Relaxed surfaces of VNbTa2Ir4Ge4 (I-42m)

Miller indices refer to the conventional cell with roughly a = 5.9 Å, c = 11.9 Å. A slab's termination, or an adsorbate's site, needn't be the most stable one. Unless it was free, the lattice is the bulk crystal's, which may come from another functional.

A (112) slab (12 Ge, 12 Ir, 3 Nb, 6 Ta and 3 V atoms), relaxed in r2SCAN with the first 12 atoms held:
36
Lattice="7.2752 0 0 0 8.4012 0 0 0 23.4776" pbc="T T F"
Ge 4.854 0 10.887
Ge 1.212 2.1 10.883
Ge 4.845 4.201 10.88
Ge 1.212 6.301 10.883
Ir 2.434 0 11.694
Ir 6.077 2.144 11.751
Ir 2.384 4.201 11.765
Ir 6.077 6.257 11.751
Nb 7.274 0 12.598
Ta 3.637 2.1 12.598
V 7.274 4.201 12.598
Ta 3.637 6.301 12.598
Ge 7.263 0 7.714
Ge 3.63 2.081 7.708
Ge 0.022 4.201 7.693
Ge 3.63 6.32 7.708
Ir 4.866 4.201 8.349
Ir 4.797 0 8.393
Ir 1.23 2.053 8.374
Ir 1.23 6.348 8.374
V 2.417 0 9.109
Ta 6.066 2.098 9.133
Nb 2.424 4.201 9.119
Ta 6.066 6.304 9.133
Ge 2.417 0 14.337
Ge 6.065 2.112 14.343
Ge 2.426 4.201 14.334
Ge 6.065 6.289 14.343
Ir 0.008 4.201 15.148
Ir 7.247 0 15.214
Ir 3.646 2.076 15.204
Ir 3.646 6.325 15.204
V 4.851 0 15.783
Ta 1.208 2.101 15.953
Nb 4.854 4.201 15.98
Ta 1.208 6.3 15.953

A (103) slab (32 Ge, 32 Ir, 8 Nb, 16 Ta and 8 V atoms), relaxed in r2SCAN:
96
Lattice="5.9405 0 0 0 21.4184 0 0 0 28.0801" pbc="T T F"
Ir 4.345 5.461 8.008
Ge 2.738 7.532 8.045
Ge 0.688 13.649 8.002
Ir 1.467 16.003 8.035
Ge 5.911 18.119 8.137
Ta 3.055 18.066 8.346
Ta 5.889 7.454 8.353
Ir 4.456 9.524 8.758
Ir 1.59 20.098 8.758
Ge 0.107 0.723 8.904
Nb 4.556 2.846 9.108
Ge 2.977 11.577 9.08
V 2.971 0.735 9.186
V 5.937 11.496 9.163
Ir 1.641 2.81 9.518
Ir 4.612 13.497 9.595
Ge 0.113 4.915 9.818
Ta 2.925 5.085 9.921
Ge 3.06 15.529 9.914
Ta 0.044 15.685 9.958
Ir 1.332 7.036 10.417
Ir 4.399 17.678 10.414
Nb 2.923 9.057 10.684
Ge 5.888 9.111 10.748
Nb 0.03 19.733 10.69
Ge 3.015 19.755 10.759
Ir 4.476 0.431 11.092
Ir 1.436 11.143 11.132
Ta 0.1 2.451 11.526
Ge 3.025 2.465 11.592
Ge 0.039 13.196 11.644
Ta 2.989 13.182 11.563
Ir 4.511 4.526 11.905
Ir 1.548 15.273 12.029
Ge 2.968 6.592 12.385
V 5.897 6.585 12.402
Ge 0.039 17.308 12.417
V 2.995 17.283 12.425
Ir 4.462 8.615 12.799
Ir 1.56 19.326 12.814
Ge 2.959 10.711 13.213
Ta 5.926 10.701 13.224
Ge 0.05 21.4 13.195
Ta 3.027 21.409 13.203
Ir 1.505 2.038 13.647
Ir 4.432 12.759 13.679
Ge 0.027 4.116 13.997
Nb 2.995 4.121 14.005
Nb 0.025 14.824 14.075
Ge 2.998 14.829 14.083
Ir 1.462 6.186 14.401
Ir 4.475 16.907 14.433
Ta 2.956 8.244 14.856
Ge 5.93 8.235 14.867
Ta 0.056 18.955 14.877
Ge 3.02 18.964 14.885
Ir 1.492 10.33 15.281
Ir 4.531 21.038 15.266
Ge 3.009 1.637 15.663
V 0.024 1.662 15.655
V 2.927 12.36 15.678
Ge 5.938 12.353 15.695
Ir 4.518 3.672 16.051
Ir 1.541 14.419 16.175
Ge 3.009 5.749 16.436
Ta 0.019 5.763 16.517
Ge 0.055 16.481 16.488
Ta 3.07 16.495 16.554
Ir 4.407 7.802 16.948
Ir 1.506 18.514 16.989
Ge 2.918 9.834 17.332
Ge 0.045 20.608 17.322
Nb 5.894 9.889 17.396
Nb 3 20.63 17.39
Ir 1.429 1.267 17.667
Ir 4.302 11.909 17.663
Ta 3.014 3.26 18.122
Ge 0.09 3.417 18.166
Ta 5.895 13.86 18.159
Ge 3.084 14.03 18.263
Ir 1.642 5.448 18.485
Ir 4.612 16.135 18.562
V 2.967 7.449 18.917
V 0.001 18.21 18.894
Ge 0.007 7.368 19
Nb 1.585 16.099 18.972
Ge 3.077 18.222 19.177
Ir 1.486 9.421 19.322
Ir 4.561 20.266 19.322
Ta 0.085 0.879 19.734
Ta 2.919 11.491 19.728
Ge 2.941 0.826 19.943
Ir 4.437 2.942 20.045
Ge 5.708 11.413 20.035
Ge 3.658 5.296 20.078
Ir 1.375 13.485 20.072

A (110) slab (12 Ge, 12 Ir, 3 Nb, 6 Ta and 3 V atoms), relaxed in r2SCAN with the first 12 atoms held:
36
Lattice="7.2752 0 0 -2.4245 6.8593 0 0 0 25.4451" pbc="T T F"
V 0 0 11.651
Ge 4.845 1.718 11.651
Ir -0.01 2.526 11.651
Nb 2.425 3.43 11.651
Ge 0.005 5.141 11.651
Ir 2.466 6.027 11.651
Ir -1.227 6.013 13.707
Ta 3.638 0 13.751
Ge 1.213 1.715 13.751
Ir 3.622 2.583 13.795
Ta -1.212 3.43 13.751
Ge 3.638 5.145 13.751
Ge 4.925 1.662 7.442
Ge -0.018 5.157 7.371
Nb -2.336 6.797 7.483
Ir 0.099 2.557 7.564
V 2.428 3.428 7.574
Ir 2.473 5.914 7.564
Ir 3.619 2.586 9.511
Ta -1.196 3.425 9.504
Ta 1.223 6.846 9.504
Ge 1.23 1.697 9.578
Ge 3.661 5.134 9.578
Ir -1.249 6.028 9.6
Ge 4.866 1.704 15.826
Ge 0.02 5.131 15.821
Ir 0.016 2.604 15.861
V 2.429 3.427 15.889
Ir 2.401 5.977 15.861
Nb -2.41 6.849 15.894
Ir 3.672 2.548 17.782
Ta -1.151 3.372 17.934
Ir -1.136 5.948 17.862
Ta 1.288 6.821 17.934
Ge 1.229 1.719 18.017
Ge 3.64 5.128 18.017

A (111) slab (24 Ge, 24 Ir, 6 Nb, 12 Ta and 6 V atoms), relaxed in r2SCAN with the first 28 atoms held:
72
Lattice="8.4012 0 0 -4.2006 12.6008 0 0 0 26.781" pbc="T T F"
Nb 0 5.6 11.41
V 4.201 5.6 11.41
Ge -2.1 11.901 11.41
Ge 2.1 11.901 11.41
Ir 0 0.697 11.858
Ir 4.201 0.668 11.94
Ta 2.1 2.1 12.4
Ta 6.301 2.1 12.4
Ge 0 8.395 12.398
Ge 4.201 8.406 12.402
Ir -2.057 9.818 12.902
Ir 2.057 9.818 12.902
Ge 2.1 4.9 13.39
Ge 6.301 4.9 13.39
V 0 11.201 13.39
Nb 4.201 11.201 13.39
Ir 4.201 6.297 13.838
Ir 0 6.268 13.92
Ge 0 1.394 14.379
Ge 4.201 1.405 14.383
Ta -2.1 7.7 14.381
Ta 2.1 7.7 14.381
Ir 2.057 2.818 14.882
Ir 6.345 2.818 14.882
V 0 4.2 15.371
Nb 4.201 4.2 15.371
Ge -2.1 10.5 15.371
Ge 2.1 10.5 15.371
Ge 2.077 0.926 7.758
Ge 6.324 0.926 7.758
Ir 0 2.219 8.149
Ir 4.201 2.278 8.102
Ta 2.092 3.689 8.502
Ta 6.309 3.689 8.502
Ge 0 9.943 8.704
Ge 4.201 9.914 8.734
Ir -2.143 11.284 8.995
Ir 2.143 11.284 8.995
V 0 0.043 9.356
Nb 4.201 0.065 9.364
Ge 2.11 6.325 9.411
Ge 6.291 6.325 9.411
Ir 0 7.707 9.932
Ir 4.201 7.654 9.999
Ta -2.102 9.084 10.371
Ta 2.102 9.084 10.371
Ge 0 2.827 10.491
Ge 4.201 2.829 10.501
Ir 2.14 4.21 10.938
Ir 6.262 4.21 10.938
Ir 0 11.856 15.785
Ir 4.201 11.84 15.902
Ta 2.11 0.669 16.347
Ta 6.291 0.669 16.347
Ge 4.201 7.034 16.387
Ge 0 7.06 16.397
Ir -2.134 8.434 16.892
Ir 2.134 8.434 16.892
V 4.201 9.783 17.22
Ge 2.087 3.553 17.353
Ge 6.315 3.553 17.353
Nb 0 9.885 17.372
Ir 0 4.923 17.81
Ir 4.201 4.919 17.871
Ge 0 0.133 18.328
Ta -2.097 6.303 18.277
Ta 2.097 6.303 18.277
Ge 0 12.547 18.394
Ir 2.135 1.499 18.705
Ir 6.266 1.499 18.705
V 4.201 2.713 19.036
Nb 0 2.803 19.264
